Relaxed surfaces of InCuZn2O4 (P-3m1)

Miller indices refer to the conventional cell with roughly a = 3.3 Å, c = 11.0 Å. A slab's termination, or an adsorbate's site, needn't be the most stable one. Unless it was free, the lattice is the bulk crystal's, which may come from another functional.

A (10-10) slab (4 Cu, 4 In, 16 O and 8 Zn atoms), relaxed in r2SCAN:
32
Lattice="3.2759 0 0 0 10.9045 0 0 0 24.7422" pbc="T T F"
O 0 9.983 7.15
Zn 0 8.156 7.552
In 1.638 0.028 8.118
O 1.638 7.367 8.121
O 1.638 3.714 8.195
Cu 1.638 5.507 8.216
O 0 1.129 9.007
Zn 0 3.161 8.965
O 1.638 9.827 9.995
Zn 1.638 7.859 10.119
In 0 0.039 10.947
O 0 3.61 10.963
Cu 0 5.447 10.965
O 0 7.296 10.979
Zn 1.638 3.062 11.836
O 1.638 1.084 11.905
O 0 9.82 12.837
Zn 0 7.843 12.906
O 1.638 3.608 13.763
Cu 1.638 5.458 13.778
O 1.638 7.295 13.78
In 1.638 10.865 13.796
Zn 0 3.046 14.624
O 0 1.077 14.748
O 1.638 9.776 15.735
Zn 1.638 7.744 15.778
Cu 0 5.397 16.526
O 0 7.19 16.547
O 0 3.538 16.621
In 0 10.877 16.624
Zn 1.638 2.749 17.19
O 1.638 0.922 17.592

A (11-20) slab (7 Cu, 7 In, 28 O and 14 Zn atoms), relaxed in r2SCAN:
56
Lattice="5.6739 0 0 0 10.9045 0 0 0 24.1676" pbc="T T F"
O 1.731 1.043 7.132
O 3.942 9.861 7.132
O 5.568 3.649 7.166
O 0.106 7.255 7.166
In 0 0 7.292
Cu 0 5.452 7.255
Zn 1.569 2.909 7.459
Zn 4.105 7.995 7.459
In 2.837 0 8.717
O 4.69 1.125 8.824
Zn 4.658 3.117 8.776
O 2.757 3.607 8.804
Cu 2.837 5.452 8.809
O 2.917 7.298 8.804
Zn 1.015 7.788 8.776
O 0.984 9.779 8.824
O 1.888 1.08 10.418
O 5.627 3.611 10.449
Cu 0 5.452 10.449
O 0.047 7.294 10.449
O 3.786 9.825 10.418
In 0 0 10.455
Zn 1.837 3.041 10.475
Zn 3.837 7.864 10.475
In 2.837 0 12.084
O 4.721 1.085 12.084
Zn 4.695 3.049 12.084
O 2.804 3.613 12.084
Cu 2.837 5.452 12.084
O 2.87 7.291 12.084
Zn 0.979 7.855 12.084
O 0.953 9.82 12.084
In 0 0 13.712
O 1.888 1.08 13.75
Zn 1.837 3.041 13.692
O 5.627 3.611 13.718
Cu 0 5.452 13.719
O 0.047 7.294 13.718
Zn 3.837 7.864 13.692
O 3.786 9.825 13.75
O 4.69 1.125 15.344
O 0.984 9.779 15.344
Zn 4.658 3.117 15.392
O 2.757 3.607 15.364
Cu 2.837 5.452 15.358
O 2.917 7.298 15.364
Zn 1.015 7.788 15.392
In 2.837 0 15.451
Zn 1.569 2.909 16.709
Zn 4.105 7.995 16.709
In 0 0 16.875
Cu 0 5.452 16.913
O 1.731 1.043 17.036
O 5.568 3.649 17.002
O 0.106 7.255 17.002
O 3.942 9.861 17.036
